Relaxed surfaces of MoB6O12 (R-3)

Miller indices refer to the conventional cell with roughly a = 11.1 Å, c = 5.7 Å. A slab's termination, or an adsorbate's site, needn't be the most stable one. Unless it was free, the lattice is the bulk crystal's, which may come from another functional.

A (3-1-21) slab (24 B, 4 Mo and 48 O atoms), relaxed in r2SCAN:
76
Lattice="6.6401 0 0 -0.8466 9.9057 0 0 0 26.0623" pbc="T T F"
O 3.461 2 7.564
O 3.571 4.407 7.847
O 0.096 9.797 7.841
B 4.205 3.237 7.861
O 5.421 5.94 7.921
O 5.51 2.914 8.12
O 4.744 8.655 8.201
O 3.182 6.857 8.275
B 3.47 8.175 8.317
B 4.095 5.698 8.397
O 2.514 9.232 8.426
Mo 2.352 0.925 8.527
B 0.138 3.307 8.465
O 1.1 2.316 8.563
B 5.75 9.358 8.721
O 0.526 4.559 8.779
B -0.196 5.735 8.779
O 0.2 6.688 9.69
O 4.211 5.391 9.894
O -0.712 9.604 10.061
O 2.74 1.187 10.253
B 0.189 6.74 11.05
O 5.544 1.471 11.055
B 6.358 0.359 11.2
O 0.529 3.13 11.407
B 3.069 0.647 11.514
B 5.856 2.739 11.475
O 2.357 4.62 11.633
B 2.362 7.964 11.645
O 2.666 9.292 11.571
Mo 4.129 5.368 11.679
O 3.399 7.1 11.66
O 1.075 7.539 11.711
O 4.872 3.603 11.809
O 5.906 6.066 11.801
B 1.358 3.897 12.17
O -0.717 9.873 12.416
O 2.941 1.508 12.524
O 1.204 3.836 13.538
O 4.015 5.376 13.646
B 2.787 1.446 13.892
O 5.913 1.74 14.253
O 4.033 9.183 14.262
O 1.788 0.723 14.43
B 0.936 7.285 14.417
O 2.223 7.71 14.351
O -0.101 8.149 14.402
Mo -0.831 9.881 14.383
B 1.076 4.696 14.548
O 0.632 5.957 14.491
B 4.929 2.604 14.587
O 3.616 2.214 14.655
B 4.427 4.985 14.863
O 5.241 3.872 15.007
B 3.109 8.509 15.013
O 1.404 4.156 15.809
O 4.01 5.645 16.001
O 5.727 9.857 16.168
O 3.098 8.561 16.372
O 3.619 0.784 17.284
B 4.188 5.891 17.341
B 3.494 9.513 17.283
O 3.045 3.027 17.499
Mo 1.793 4.418 17.535
B 4.007 2.036 17.598
O 0.784 6.017 17.636
B -0.172 7.074 17.745
B -0.797 9.55 17.666
O 0.116 8.392 17.787
O 5.275 2.429 17.942
O 5.194 6.594 17.862
O 4.517 9.309 18.141
O 0.573 0.936 18.215
B -0.06 2.106 18.202
O 3.202 5.452 18.221
O 0.683 3.343 18.498

A (21-31) slab (24 B, 4 Mo and 48 O atoms), relaxed in r2SCAN:
76
Lattice="6.6401 0 0 0.8466 9.9057 0 0 0 26.6554" pbc="T T F"
O 1.378 3.004 7.279
B 0.815 4.21 7.426
O 3.713 8.598 7.506
O 6.105 4.553 7.669
O 1.435 5.418 7.764
B 0.907 1.903 7.977
O 1.805 0.945 8.276
B 6.783 5.624 8.267
O 6.22 1.842 8.355
Mo 3.006 9.091 8.93
O 1.135 8.968 9.135
O 6.384 6.451 9.241
B 5.715 2.642 9.335
O 4.377 2.759 9.586
O 3.788 5.068 9.703
O 3.082 7.353 9.732
B 3.592 3.775 10.072
O 6.627 3.238 10.183
B 3.722 6.294 10.288
B 7.031 8.975 10.281
O 4.105 9.767 10.28
B 6.965 6.592 10.488
O 5.556 0.194 10.714
O 2.544 3.464 10.9
O 6.951 7.84 11.043
B 4.252 0.359 11.082
O 0.874 5.542 11.136
O 4.415 6.495 11.463
Mo 0.873 3.743 11.754
O 3.932 1.032 12.218
O 0.877 1.975 12.435
B 4.018 7.222 12.541
O 5.823 4.011 12.552
O 2.1 9.591 12.728
O 2.687 7.309 12.855
B 1.32 0.954 13.214
B 1.884 8.34 13.244
O 1.745 4.294 13.325
O 4.939 7.832 13.33
B 4.517 1.266 13.441
B 4.8 3.786 13.412
O 3.997 4.817 13.8
O 4.585 2.535 13.927
B 2.667 4.903 14.114
O 0.862 8.115 14.103
O 4.961 0.245 14.221
O 1.905 1.188 14.438
Mo 5.811 8.383 14.901
O 2.269 5.631 15.192
O 5.81 6.584 15.519
B 1.586 1.861 15.574
O 6.373 4.286 15.612
O 4.14 8.662 15.755
O 0.282 2.026 15.941
B 6.359 5.534 16.168
O 2.579 2.359 16.375
B 6.293 3.151 16.374
B 2.962 5.832 16.368
O 6.698 8.887 16.473
B 3.092 8.351 16.583
O 3.602 4.773 16.923
O 2.897 7.058 16.953
O 2.307 9.367 17.069
B 0.969 9.483 17.32
O 6.941 5.675 17.415
O 5.55 3.158 17.521
Mo 3.678 3.034 17.725
O 6.258 0.378 18.301
O 4.033 1.275 18.379
B 6.541 6.502 18.389
B 4.931 0.317 18.679
O 5.249 6.708 18.891
O 7.22 7.572 18.986
O 2.971 3.527 19.149
B 5.869 7.915 19.23
O 5.306 9.122 19.377

A (4-1-32) slab (36 B, 6 Mo and 72 O atoms), relaxed in r2SCAN with the first 42 atoms held:
114
Lattice="6.6401 0 0 3.298 15.5512 0 0 0 26.4586" pbc="T T F"
B 1.211 4.695 11.178
O 7.248 5.924 11.192
O 5.186 3.789 11.379
B 4.582 5.018 11.393
B 7.564 7.161 11.658
O 2.227 7.581 11.669
B 8.527 11.272 11.936
O 7.081 13.696 11.966
O 6.567 8 12.051
O 4.056 8.973 12.146
O 3.263 15.279 12.185
O 1.684 4.147 12.33
Mo 5.794 9.713 12.257
O 7.531 10.453 12.369
O 4.506 5.73 12.549
O 5.02 11.427 12.463
B 3.06 8.154 12.579
O 2.72 11.845 12.845
B 4.023 12.265 12.857
O 3.103 0.085 13.136
B 7.005 14.408 13.122
O 4.339 13.502 13.323
B 3.736 14.731 13.337
B 3.42 1.323 13.602
O 4.723 1.743 13.613
B 4.382 5.434 13.88
O 2.936 7.857 13.91
O 2.423 2.161 13.995
O 6.552 3.135 14.09
O 5.759 9.441 14.129
Mo 1.649 3.875 14.201
O 3.386 4.615 14.313
O 7.478 13.86 14.274
O 7.515 5.588 14.407
B 5.556 2.316 14.523
O 3.66 15.444 14.493
O 5.215 6.007 14.789
B 6.519 6.426 14.801
B 2.86 8.57 15.066
O 2.257 9.799 15.08
O 6.835 7.664 15.267
B 6.231 8.893 15.281
O 3.168 5.26 7.368
O 5.311 2.529 7.523
O 5.186 7.373 7.617
O 0.815 3.346 7.788
B 6.128 3.712 7.85
B 5.91 1.439 7.854
B 5.974 8.45 8.094
O 5.61 4.839 8.22
O 5.378 9.637 8.197
O 6.455 0.391 8.257
Mo 4.095 6.142 8.446
O 7.26 8.086 8.41
O 2.825 7.434 8.82
O 7.164 11.13 8.803
B 1.606 3.334 8.901
B 1.863 8.42 8.863
O 2.621 2.411 8.955
B 5.833 10.674 9.103
O 4.87 11.791 9.164
O 2.244 9.594 9.415
B 8.2 10.772 9.579
B 5.112 13.021 9.568
O 6.334 13.627 9.702
O 4.038 13.917 9.877
O 1.299 4.089 9.968
B 2.708 1.7 10.123
O 4.066 5.537 10.231
O 8.219 14.876 10.257
O 1.747 0.741 10.367
Mo 3.314 15.524 10.366
O 5.987 1.769 10.484
O 5.835 10.032 10.476
O 8.654 11.582 10.612
B 7.184 14.048 10.642
O 3.701 1.927 11.008
B 4.944 2.525 10.963
B 2.499 11.063 15.496
O 3.742 11.661 15.45
O 5.429 2.006 15.846
B 3.556 15.091 15.817
O 1.608 3.556 15.983
O 8.096 11.819 15.975
O 5.695 12.847 16.092
Mo 7.426 13.615 16.092
O 3.376 8.051 16.228
O 9.161 14.263 16.202
B 4.735 11.888 16.336
O 6.144 9.499 16.491
O 6.703 15.222 16.581
O 4.406 15.512 16.757
B 2.33 0.567 16.89
B 5.883 2.816 16.879
O 5.198 3.994 17.044
O 2.573 1.797 17.294
B 1.609 2.914 17.355
O 4.822 11.177 17.503
B 5.579 5.168 17.596
O 4.618 6.154 17.639
B 5.836 10.254 17.558
O 6.919 2.458 17.656
O 6.823 5.502 18.049
Mo 3.347 7.446 18.013
O 8.473 8.749 18.239
O 7.628 13.197 18.202
O 2.064 3.951 18.261
B 1.469 5.138 18.365
B 7.955 9.876 18.609
B 8.172 12.149 18.605
O 6.628 10.242 18.67
O 2.256 6.215 18.841
O 8.771 11.059 18.935
O 4.274 8.328 19.091

A (3-2-12) slab (30 B, 5 Mo and 60 O atoms), relaxed in r2SCAN with the first 33 atoms held:
95
Lattice="7.4189 0 0 2.9518 12.0606 0 0 0 25.1208" pbc="T T F"
O 3.145 8.294 10.649
O 3.929 1.4 10.767
O 7.385 6.749 10.836
B 2.516 4.877 10.999
O 1.89 3.664 11.101
B 5.79 10.873 11.052
O 4.475 11.223 11.062
O 4.771 3.367 11.777
O 5.138 7.868 11.815
B 3.823 8.218 11.825
B 4.145 2.154 11.878
O 6.695 0.281 12.042
O 2.732 5.631 12.11
O 6.468 10.798 12.229
B 5.8 3.991 12.411
O 5.799 5.348 12.504
Mo 6.661 7.031 12.56
O 7.523 8.713 12.617
B 7.523 10.071 12.71
O 6.855 3.264 12.892
O 3.172 8.431 13.011
O 3.676 1.72 13.079
B 9.178 11.908 13.243
B 2.08 5.843 13.295
O 8.185 6.193 13.305
O 8.552 10.694 13.344
O 4.013 10.398 14.02
O 1.428 2.839 14.059
B 7.533 3.189 14.069
B 3.387 9.185 14.122
O 5.937 7.312 14.285
O 6.441 0.601 14.353
O 2.758 5.768 14.472
O 3.328 3.749 7.223
O 2.236 1.616 7.433
O 2.095 5.953 7.493
B 3.277 2.429 7.722
O 7.661 4.436 7.733
O 4.473 6.96 7.726
O 5.892 11.394 7.738
B 2.009 0.327 7.921
B 8.213 5.683 7.862
Mo 3.753 5.335 8.138
B 4.284 8.362 8.124
O 5.439 9.069 8.18
O 3.054 8.796 8.358
O 4.302 2.069 8.509
O 7.484 6.609 8.521
O 0.87 0.011 8.575
O 5.422 4.614 8.581
B 5.856 10.312 8.601
B 6.747 4.238 8.768
O 5.893 0.807 9.581
B 4.703 1.413 9.628
O 8.436 8.495 9.593
B 7.799 7.341 9.665
B 2.363 8.955 9.656
O 3.101 5.285 9.803
O 6.345 10.477 9.867
O 7.161 3.747 9.953
O 9.695 10.414 9.981
Mo 2.952 12.032 10.305
O 0.831 1.713 10.478
B 0.82 3.03 10.495
O 2.121 0.288 14.643
B 5.084 11.032 14.626
Mo 2.952 2.03 14.816
O 3.627 3.648 15.14
O 6.162 10.315 15.167
O 6.978 3.585 15.253
O 2.803 8.776 15.317
B 5.668 0.589 15.493
O 4.478 1.194 15.54
B 3.541 5.107 15.465
O 4.887 5.567 15.528
B 5.523 6.721 15.456
B 6.576 9.824 16.353
O 2.081 1.99 16.546
B 7.467 3.75 16.52
O 7.901 9.448 16.54
O 5.838 7.453 16.6
O 9.02 11.993 16.612
O 2.85 5.266 16.763
O 7.883 4.993 16.941
B 1.62 5.7 16.997
Mo 2.151 8.727 16.982
B 0.943 1.674 17.2
B 5.109 8.379 17.259
O 7.43 2.667 17.382
O 8.85 7.102 17.394
O 5.662 9.626 17.388
B 10.045 11.633 17.399
O 3.808 8.109 17.628
O 0.716 0.385 17.688
O 2.576 10.313 17.898

A (4-1-32) slab (36 B, 6 Mo and 72 O atoms), relaxed in r2SCAN with the first 42 atoms held:
114
Lattice="6.6401 0 0 3.298 15.5512 0 0 0 26.4305" pbc="T T F"
O 3.103 0.085 11.178
B 7.005 14.408 11.164
O 4.339 13.502 11.365
B 3.736 14.731 11.379
B 3.42 1.323 11.644
O 4.723 1.743 11.655
B 4.382 5.434 11.922
O 2.423 2.161 12.037
O 2.936 7.857 11.952
O 6.552 3.135 12.132
Mo 1.649 3.875 12.243
O 5.759 9.441 12.171
O 7.478 13.86 12.316
O 3.386 4.615 12.355
O 7.515 5.588 12.449
O 3.66 15.444 12.535
B 5.556 2.316 12.565
O 5.215 6.007 12.831
B 6.519 6.426 12.843
B 2.86 8.57 13.108
O 2.257 9.799 13.122
O 6.835 7.664 13.309
B 6.231 8.893 13.323
B 2.573 11.036 13.588
O 3.876 11.456 13.599
O 5.432 2.019 13.896
B 3.536 15.147 13.866
O 8.216 11.874 13.981
O 1.614 3.603 14.115
O 5.705 12.848 14.076
Mo 7.443 13.588 14.187
O 3.333 8.022 14.26
O 9.18 14.328 14.299
O 6.669 15.301 14.393
O 6.155 9.605 14.479
B 4.709 12.029 14.509
O 1.071 0.168 14.775
B 2.374 0.588 14.787
B 5.356 2.731 15.052
O 4.752 3.96 15.066
O 2.69 1.826 15.253
B 2.087 3.055 15.267
O 4.425 11.955 7.533
O 1.101 1.192 7.645
B 5.131 13.1 7.808
O 6.478 13.235 7.75
O 8.435 14.511 7.95
B 1.86 2.341 8.079
O 1.25 3.498 8.185
O 4.385 14.216 8.152
O 3.165 2.013 8.359
Mo 6.547 0.073 8.476
O 5.382 1.463 8.627
O 5.961 9.882 8.648
B 7.346 13.893 8.574
O 3.095 4.982 8.711
B 3.925 11.424 8.688
B 4.386 2.43 8.794
O 2.688 10.878 8.842
B 1.744 4.605 9.024
O 7.469 5.709 8.979
O 4.793 3.541 9.417
B 4.103 4.741 9.563
B 7.779 6.859 9.567
O 2.362 7.425 9.692
O 4.666 11.763 9.845
O 7.235 13.831 9.925
O 6.705 7.599 10.102
B 8.733 10.924 10.106
O 4.188 8.779 10.157
Mo 6.013 9.246 10.213
O 3.316 15.41 10.245
O 1.714 4.084 10.446
O 7.715 10.15 10.484
O 4.537 5.588 10.563
B 3.139 8.034 10.625
B 3.87 12.348 10.799
O 2.619 11.863 11.005
O 6.473 5.6 15.426
B 5.221 5.115 15.632
B 5.952 9.429 15.805
O 8.016 7.312 15.946
O 4.554 11.875 15.867
O 7.377 13.378 15.984
O 5.776 2.053 16.185
Mo 3.078 8.217 16.217
B 6.998 6.538 16.325
O 4.903 8.684 16.274
O 2.387 9.864 16.328
O 1.857 3.631 16.505
O 4.425 5.7 16.585
O 6.73 10.038 16.739
B 7.953 10.603 16.864
B 4.988 12.722 16.867
O 4.298 13.922 17.013
B 7.348 12.858 17.407
O 8.262 11.754 17.451
O 6.404 6.585 17.589
B 4.705 15.033 17.636
B 5.166 6.038 17.742
O 5.996 12.48 17.72
O 0.412 0.449 17.804
O 3.13 7.58 17.783
B 1.746 3.569 17.857
Mo 5.887 1.838 17.955
O 5.927 15.45 18.072
O 7.842 13.965 18.245
O 4.707 3.246 18.279
B 7.231 15.122 18.351
O 0.657 2.952 18.48
B 3.96 4.363 18.623
O 2.614 4.228 18.68
O 4.692 0.719 18.786
O 4.667 5.508 18.898

A (40-41) slab (30 B, 5 Mo and 60 O atoms), relaxed in r2SCAN:
95
Lattice="9.9418 0 0 3.8401 9.1702 0 0 0 26.966" pbc="T T F"
O 10.395 6.379 7.58
O 4.067 3.964 7.653
O 7.582 1.182 8.481
B 4.95 3.755 8.471
O 5.344 0.544 8.69
O 9.458 2.52 8.703
B 6.678 0.226 8.815
O 8.351 7.544 9.076
B 8.606 1.622 9.249
B 10.173 3.531 9.24
Mo 9.931 6.558 9.179
B 8.168 8.929 9.165
O 5.806 3.603 9.443
O 9.551 4.738 9.422
O 10.92 8.209 9.354
O 1.544 3.355 9.584
O 3.262 0.369 9.752
O 12.063 5.655 9.862
B 2.431 4.285 10.008
O 4.14 6.919 10.137
O 8.827 1.211 10.536
B 2.957 6.492 10.633
O 3.557 3.925 10.696
B 5.328 6.734 10.809
B 6.341 9.049 10.788
O 6.256 7.69 10.904
O 9.848 6.674 11.236
O 5.271 1.784 11.414
Mo 5.351 3.65 11.354
O 5.604 5.521 11.359
O 1.887 0.663 11.714
B 5.813 0.591 11.82
B 8.408 0.821 11.759
O 7.165 3.506 11.806
O 12.541 6.83 11.893
B 9.021 7.331 12.045
O 8.813 8.71 11.98
O 7.134 0.483 12.109
O 9.43 3.897 12.295
O 9.351 0.752 12.745
B 8.149 3.816 12.719
O 11.565 4.831 12.724
B 11.698 6.184 12.758
B 10.672 3.807 12.852
O 8.244 6.653 12.955
O 4.801 3.77 13.128
O 1.156 2.646 13.412
Mo 1.131 0.752 13.483
O 4.946 8.029 13.554
O 11.243 6.905 13.838
O 7.799 4.022 14.011
B 5.372 6.868 14.114
O 2.853 0.753 14.221
B 4.346 4.491 14.208
O 4.478 5.844 14.242
B 7.895 6.859 14.247
O 6.613 6.778 14.671
O 5.07 1.022 14.857
B 7.023 3.344 14.921
O 7.23 1.965 14.986
B 6.39 0.914 15.146
O 3.502 3.845 15.073
B 3.796 0.684 15.207
O 8.878 7.169 15.16
O 0.375 0.841 15.252
O 10.44 5.154 15.607
Mo 10.693 7.025 15.612
O 10.772 8.891 15.552
O 6.195 4.001 15.73
O 9.787 2.985 16.062
B 9.702 1.626 16.178
B 10.716 3.941 16.157
B 3.145 4.183 16.333
O 12.486 6.75 16.27
O 3.376 0.294 16.43
O 1.962 3.756 16.829
B 3.671 6.39 16.958
O 3.981 5.02 17.104
O 8.941 1.136 17.214
O 4.558 7.32 17.382
O 6.492 5.937 17.544
O 10.238 7.072 17.523
O 5.124 2.466 17.612
B 5.87 7.144 17.726
B 7.437 9.053 17.717
B 7.875 1.746 17.801
Mo 6.113 4.117 17.787
O 7.693 3.131 17.89
B 5.525 1.279 18.151
O 6.859 0.961 18.276
O 6.585 8.156 18.263
O 4.622 0.323 18.485
B 11.094 6.92 18.495
O 11.976 6.711 19.313
O 5.648 4.296 19.386

A (01-12) slab (24 B, 4 Mo and 48 O atoms), relaxed in r2SCAN with the first 30 atoms held:
76
Lattice="6.6401 0 0 0 11.0147 0 0 0 27.2655" pbc="T T F"
B 5.229 6.839 11.388
O 3.537 1.932 11.575
O 4.233 5.953 11.659
B 1.771 9.631 11.742
O 5.353 7.988 12.121
Mo 2.496 5.507 12.26
O 6.278 3.027 12.4
B 3.221 1.384 12.779
O 0.758 5.062 12.862
O 1.454 9.083 12.946
O 1.917 1.095 13.084
B 6.402 4.176 13.133
O 2.531 7.021 13.394
B 5.429 8.3 13.442
O 4.217 1.068 13.65
O 3.269 4.439 13.616
B 2.058 8.222 13.823
O 4.956 9.501 13.872
B 1.084 1.331 14.132
O 5.569 4.413 14.182
O 6.032 7.439 14.32
O 0.088 0.445 14.404
B 4.266 4.123 14.486
O 1.208 2.481 14.865
Mo 4.991 0 15.005
O 2.134 8.534 15.145
B 5.716 6.891 15.524
O 3.254 10.569 15.606
O 3.95 3.576 15.69
B 2.258 9.684 15.878
O 3.054 1.056 7.56
B 4.331 1.038 7.726
O 5.555 0.936 7.92
O 0.523 9.8 8.415
B 2.421 1.668 8.736
B 1.475 8.861 8.74
O 1.065 7.581 8.883
O 2.786 9.27 8.936
O 1.273 1.142 9.165
O 3.145 2.617 9.282
Mo 6.465 0.037 9.661
O 4.808 10.175 9.799
B 3.523 9.715 9.987
B 0.715 6.943 10.064
O 6.045 6.653 10.305
B 3.489 3.058 10.642
O 4.859 3.548 10.557
O 5.947 1.431 10.705
O 1.693 6.656 10.943
O 0.712 10.135 10.983
O 2.554 4.078 11.112
B 5.66 2.718 11.243
O 3.04 9.729 11.269
B 1.827 2.79 16.023
O 4.447 6.793 15.997
O 4.933 1.429 16.154
O 0.135 6.388 16.283
O 5.793 9.866 16.322
B 3.997 2.45 16.624
O 1.539 4.077 16.561
O 2.627 1.959 16.709
O 1.442 9.869 16.961
B 0.131 9.579 17.202
B 3.964 6.807 17.278
O 2.679 6.347 17.467
Mo 1.022 5.47 17.604
O 4.342 2.89 17.983
O 6.214 4.365 18.101
O 4.701 7.252 18.33
O 6.422 8.941 18.383
B 5.065 3.839 18.53
B 6.012 7.661 18.525
O 0.323 6.722 18.85
O 1.932 4.572 19.345
B 3.155 4.469 19.539
O 4.433 4.451 19.706

A (01-12) slab (36 B, 6 Mo and 72 O atoms), relaxed in r2SCAN with the first 32 atoms held:
114
Lattice="6.6401 0 0 0 11.0147 0 0 0 32.7545" pbc="T T F"
B 1.084 1.331 14.132
O 5.569 4.413 14.182
O 6.032 7.439 14.32
O 0.088 0.445 14.404
B 4.266 4.123 14.486
O 1.208 2.481 14.865
Mo 4.991 0 15.005
O 2.134 8.534 15.145
B 5.716 6.891 15.524
O 3.254 10.569 15.606
O 3.95 3.576 15.69
O 4.413 6.602 15.828
B 2.258 9.684 15.878
O 5.026 1.514 16.138
B 1.284 2.792 16.187
O 0.073 6.576 16.394
O 5.765 9.946 16.36
B 4.554 2.715 16.568
O 0.812 3.994 16.616
B 3.58 6.839 16.877
O 1.425 9.92 16.926
O 1.888 1.932 17.064
O 2.584 5.953 17.148
B 0.122 9.631 17.231
O 3.704 7.988 17.61
Mo 0.847 5.507 17.75
O 4.629 3.027 17.889
B 1.572 1.384 18.268
O 5.75 5.062 18.351
O 6.445 9.083 18.435
O 0.268 1.095 18.573
B 4.753 4.176 18.622
O 3.032 1.041 7.614
B 4.311 1.048 7.793
O 5.537 0.949 7.977
O 0.614 9.892 8.45
B 2.429 1.715 8.771
B 1.524 8.912 8.79
O 1.055 7.65 8.905
O 2.838 9.274 9.013
O 1.246 1.289 9.219
O 3.239 2.633 9.28
Mo 6.493 0.076 9.702
O 4.866 10.165 9.854
B 0.753 6.947 10.06
B 3.57 9.737 10.064
O 6.093 6.61 10.307
B 3.504 3.005 10.677
O 5.939 1.415 10.802
O 4.859 3.507 10.767
O 1.747 6.629 10.908
O 0.757 10.195 11.01
O 2.574 4.076 11.107
O 3.073 9.791 11.334
B 5.746 2.698 11.356
B 5.302 6.849 11.396
O 3.346 1.841 11.513
O 4.275 6.018 11.69
B 1.792 9.692 11.807
O 5.48 8.011 12.102
Mo 2.539 5.493 12.238
O 6.467 3.01 12.451
B 3.198 1.368 12.758
O 0.786 5.112 12.898
O 1.472 9.116 12.963
O 1.93 0.998 13.137
B 6.472 4.196 13.181
O 2.58 7.055 13.383
B 5.458 8.308 13.434
O 4.232 1.091 13.62
O 3.281 4.432 13.61
B 2.095 8.217 13.825
O 4.955 9.501 13.859
O 0.882 7.021 18.896
B 3.742 8.305 18.929
O 2.557 1.076 19.145
O 1.606 4.416 19.134
B 0.379 8.214 19.321
O 3.257 9.467 19.372
B 6.006 1.312 19.573
O 3.908 4.51 19.617
O 4.366 7.406 19.791
O 5.052 0.395 19.857
B 2.639 4.139 19.997
O 6.011 2.497 20.303
Mo 3.299 0.015 20.517
O 0.357 8.511 20.652
B 4.046 6.83 20.948
O 1.563 10.504 21.065
O 2.491 3.667 21.241
B 0.091 2.809 21.399
O 2.764 6.731 21.42
B 0.536 9.673 21.359
O 3.264 1.432 21.647
O 5.081 6.327 21.744
O 4.091 9.894 21.847
O 0.978 2.001 21.988
O 6.539 4.093 21.952
B 2.334 2.502 22.077
O 6.384 9.912 22.448
B 2.268 6.785 22.691
B 5.085 9.575 22.695
O 0.972 6.357 22.9
Mo 5.985 5.431 23.053
O 2.599 2.875 23.475
O 4.591 4.218 23.536
O 2.999 7.248 23.741
O 4.782 8.872 23.85
B 3.409 3.792 23.984
B 4.314 7.61 23.965
O 5.224 6.631 24.304
O 0.3 4.558 24.778
B 1.526 4.459 24.962
O 2.806 4.467 25.14
